Relaxed structures: R-3m RbNdSe2(10-11) on I-42d CuInSe2(110)

4 cells of RbNdSe2(10-11) on 3 of CuInSe2(110), with [01-1-1] along [1-10]; the film is strained by +4.1% and −1.8% in the plane and −0.4% along its normal. The learned potential PET-MAD placed the film on the substrate, for up to three pairs of terminations. DFT then relaxed up to 6 Å on each side of the interface, with the rest of the substrate held and the rest of the film rigid, and the same atoms of each slab alone.

The interface (33 Cu, 33 In, 20 Nd, 20 Rb and 106 Se atoms), relaxed in r2SCAN+rVV10:
212
Lattice="4.7131 6.689 0 -16.5965 6.689 0 0 0 56" pbc="T T F"
Se -14.044 7.616 7.612
Se -6.941 7.616 7.612
Se 0.162 7.616 7.612
Se -9.491 4.078 7.779
Se -2.388 4.078 7.779
Se -11.881 10.767 7.779
Cu -4.436 3.074 8.5
In -16.115 6.515 8.483
In -9.012 6.515 8.483
In -1.908 6.515 8.483
Cu -13.929 9.763 8.5
Cu -6.826 9.763 8.5
Cu -13.288 6.815 9.721
Cu -6.184 6.815 9.721
Cu 0.919 6.815 9.721
Se -5.91 4.343 9.824
Se 1.193 4.343 9.824
Se -8.3 11.032 9.824
In -1.187 3.265 9.925
In -10.681 9.954 9.925
In -3.577 9.954 9.925
Se -1.371 0.689 10.056
Se -10.864 7.378 10.056
Se -3.761 7.378 10.056
Se -14.312 7.451 11.825
Se -7.209 7.451 11.825
Se -0.105 7.451 11.825
In -4.744 3.377 11.948
In 2.359 3.377 11.948
Cu -9.502 6.684 11.931
Cu -2.399 6.684 11.931
Cu 4.705 6.684 11.931
In -7.134 10.066 11.948
Se -9.405 4.273 12.082
Se -2.302 4.273 12.082
Se -11.795 10.962 12.082
Se -1.115 0.937 13.873
Se -10.609 7.626 13.873
Se -3.506 7.626 13.873
Cu -8.298 3.344 13.996
Cu -1.195 3.345 13.996
In -13.045 6.689 13.996
In -5.942 6.689 13.996
In 1.161 6.689 13.996
Cu -10.688 10.034 13.996
Se -6.005 4.08 14.12
Se 1.099 4.08 14.12
Se -8.395 10.769 14.12
Se -9.556 4.08 15.918
Se -2.453 4.08 15.918
Se -11.946 10.769 15.918
In 0 0 16.042
Cu -4.747 3.345 16.042
Cu 2.357 3.344 16.042
In -9.493 6.689 16.042
In -2.39 6.689 16.042
Cu -7.137 10.034 16.042
Se -14.16 7.626 16.165
Se -7.057 7.626 16.165
Se 0.046 7.626 16.165
Se -5.862 4.282 17.964
Se 1.241 4.282 17.964
Se -8.252 10.971 17.964
In -8.298 3.344 18.087
In -1.195 3.345 18.087
Cu -13.045 6.689 18.087
Cu -5.942 6.689 18.087
Cu 1.161 6.689 18.087
In -10.688 10.034 18.087
Se -1.258 0.735 18.211
Se -10.751 7.424 18.211
Se -3.648 7.424 18.211
Se -14.303 7.424 20.009
Se -7.2 7.424 20.009
Se -0.096 7.424 20.009
Cu 0 0 20.133
In -4.747 3.345 20.133
In 2.357 3.344 20.133
Cu -9.493 6.689 20.133
Cu -2.39 6.689 20.133
In -7.137 10.034 20.133
Se -9.414 4.282 20.257
Se -2.311 4.282 20.257
Se -11.804 10.971 20.257
Se -1.115 0.937 22.055
Se -10.609 7.626 22.055
Se -3.506 7.626 22.055
Cu -8.298 3.344 22.179
Cu -1.195 3.345 22.179
In -13.045 6.689 22.179
In -5.942 6.689 22.179
In 1.161 6.689 22.179
Cu -10.688 10.034 22.179
Se -6.005 4.08 22.302
Se 1.099 4.08 22.302
Se -8.395 10.769 22.302
Se -12.023 10.76 24.032
Se -9.56 4.077 24.095
Se -2.422 4.08 24.11
Cu -4.714 3.36 24.22
In -2.325 6.662 24.153
In 4.713 6.687 24.215
Cu 2.292 3.311 24.256
In -9.625 6.686 24.315
Se -7.154 7.622 24.309
Se 0.072 7.646 24.343
Cu -7.163 10.068 24.335
Se -14.156 7.606 24.381
In -8.109 3.311 26.155
Se 1.283 4.274 26.204
Se -5.765 4.352 26.153
In -10.753 10 26.165
Se -8.37 11.098 26.183
Se -1.368 0.913 26.265
Cu 1.092 6.638 26.31
Cu -6.044 6.774 26.309
Se -3.659 7.399 26.258
In -1.206 3.551 26.376
Cu -13.263 6.919 26.541
Se -10.812 7.396 26.569
In -6.701 9.318 27.084
Cu -16.002 6.815 27.314
Cu -2.082 6.485 27.749
Se -9.515 3.981 28.223
Se -11.637 11.314 28.185
Cu -9.352 6.397 28.287
Se -0.011 7.395 28.272
In -4.988 3.263 28.426
Se -7.099 7.21 28.416
In -14.007 10.273 28.452
Se -2.49 4.33 28.615
Se -14.285 7.669 28.587
Rb -1.449 1.203 29.667
Rb -9.235 9.504 29.804
Se 1.491 5.147 30.296
Se -6.263 2.843 30.641
Se -9.426 6.138 30.754
Se -12.241 9.235 31.016
Nd -1.231 6.361 31.159
Nd -4.349 9.945 31.404
Nd -12.072 6.492 31.687
Nd 1.697 2.789 31.891
Se -3.942 7.016 32.218
Se -1.195 3.504 32.425
Se -7.143 10.233 32.413
Se -14.932 6.678 32.581
Rb -7.326 6.942 33.111
Rb -4.53 3.753 33.229
Rb 3.032 6.859 33.294
Rb -10.542 10.239 33.515
Se -0.399 7.059 33.962
Se -8.132 3.776 34.147
Se -11.115 7.06 34.327
Se 2.523 3.731 34.407
Nd -3.199 7.625 35.051
Nd -0.325 4.268 35.157
Nd -6.204 10.923 35.167
Nd -13.918 7.536 35.261
Se -0.094 1.421 36.133
Se -3.065 4.766 36.133
Se -6.036 8.111 36.133
Se -9.007 11.455 36.133
Rb -3.578 1.556 37.012
Rb -6.549 4.9 37.012
Rb -9.52 8.245 37.012
Rb -12.49 11.589 37.012
Se -10.033 5.037 37.893
Se 0.622 5.037 37.893
Se -13.004 8.381 37.893
Se -2.349 8.381 37.893
Nd 0.778 2.208 38.864
Nd -12.847 5.553 38.864
Nd -2.192 5.553 38.864
Nd -5.163 8.898 38.864
Se -2.034 2.726 39.835
Se -5.005 6.071 39.835
Se -7.976 9.415 39.835
Se -10.947 12.76 39.835
Rb -5.518 2.86 40.713
Rb -8.488 6.205 40.713
Rb 2.167 6.205 40.713
Rb -11.459 9.549 40.713
Se 1.653 2.997 41.594
Se -11.973 6.341 41.594
Se -1.318 6.341 41.594
Se -4.288 9.686 41.594
Nd -1.161 3.513 42.565
Nd -14.787 6.858 42.565
Nd -4.132 6.858 42.565
Nd -7.103 10.202 42.565
Se -1.087 0.627 43.507
Se -4.038 3.962 43.517
Se -7.028 7.316 43.507
Se -9.98 10.651 43.517
Rb -7.492 4.041 44.543
Rb -13.434 10.73 44.543
Rb -10.525 7.464 44.611
Rb 0.13 7.464 44.611
Se -0.3 4.23 45.401
Se -13.952 7.502 45.36
Se -3.297 7.502 45.36
Se -6.242 10.919 45.401
Nd -0.244 1.292 46.2
Nd -6.186 7.981 46.2
Nd -3.31 4.612 46.255
Nd -9.252 11.301 46.255
Se -5.923 5.311 47.321
Se -11.865 12 47.321
Se -2.819 1.973 47.385
Se -8.761 8.662 47.385
Rb -9.136 5.477 48.258
Rb 1.519 5.477 48.258

The strained slab of R-3m RbNdSe2(10-11) alone (20 Nd, 20 Rb and 40 Se atoms), relaxed in r2SCAN+rVV10:
80
Lattice="4.7131 6.689 0 -16.5965 6.689 0 0 0 32" pbc="T T F"
Rb -3.049 2.187 6.685
Rb -8.993 8.875 6.683
Se -9.348 5.699 7.619
Se 1.307 5.699 7.619
Se -12.202 9.031 7.66
Se -1.546 9.033 7.661
Nd 1.823 3.072 8.749
Nd -4.119 9.761 8.749
Nd -11.887 6.401 8.815
Nd -1.232 6.402 8.815
Se -1.189 3.456 9.524
Se -7.131 10.144 9.524
Se -14.779 6.869 9.583
Se -4.123 6.869 9.583
Rb -7.525 6.903 10.3
Rb 3.126 6.905 10.304
Rb -4.639 3.641 10.38
Rb -10.581 10.33 10.378
Se -8.114 3.722 11.417
Se 2.542 3.722 11.417
Se -11.065 7.052 11.441
Se -0.41 7.052 11.441
Nd -0.324 4.171 12.321
Nd -13.942 7.533 12.328
Nd -3.287 7.533 12.328
Nd -6.266 10.861 12.321
Se -0.13 1.362 13.291
Se -3.101 4.706 13.291
Se -6.072 8.051 13.291
Se -9.043 11.395 13.291
Rb -3.613 1.496 14.17
Rb -6.584 4.841 14.17
Rb -9.555 8.185 14.17
Rb -12.526 11.53 14.17
Se -10.068 4.977 15.051
Se 0.586 4.977 15.051
Se -13.039 8.322 15.051
Se -2.384 8.322 15.051
Nd 0.743 2.149 16.022
Nd -12.883 5.493 16.022
Nd -2.228 5.493 16.022
Nd -5.199 8.838 16.022
Se -2.07 2.666 16.992
Se -5.041 6.011 16.992
Se -8.011 9.355 16.992
Se -10.982 12.7 16.992
Rb -5.553 2.801 17.871
Rb -8.524 6.145 17.871
Rb 2.131 6.145 17.871
Rb -11.495 9.49 17.871
Se 1.618 2.937 18.752
Se -12.008 6.282 18.752
Se -1.353 6.282 18.752
Se -4.324 9.626 18.752
Nd -1.197 3.454 19.723
Nd -14.823 6.798 19.723
Nd -4.168 6.798 19.723
Nd -7.139 10.143 19.723
Se -1.122 0.568 20.664
Se -4.074 3.902 20.674
Se -7.064 7.257 20.664
Se -10.016 10.591 20.674
Rb -7.528 3.982 21.7
Rb -13.469 10.671 21.7
Rb -10.56 7.404 21.768
Rb 0.094 7.404 21.768
Se -13.987 7.442 22.517
Se -3.332 7.442 22.517
Se -0.335 4.17 22.559
Se -6.277 10.859 22.559
Nd -0.28 1.233 23.357
Nd -3.346 4.552 23.413
Nd -6.221 7.922 23.357
Nd -9.288 11.241 23.413
Se -2.855 1.913 24.543
Se -5.959 5.252 24.478
Se -8.797 8.602 24.543
Se -11.9 11.941 24.478
Rb -9.172 5.417 25.415
Rb 1.483 5.417 25.415
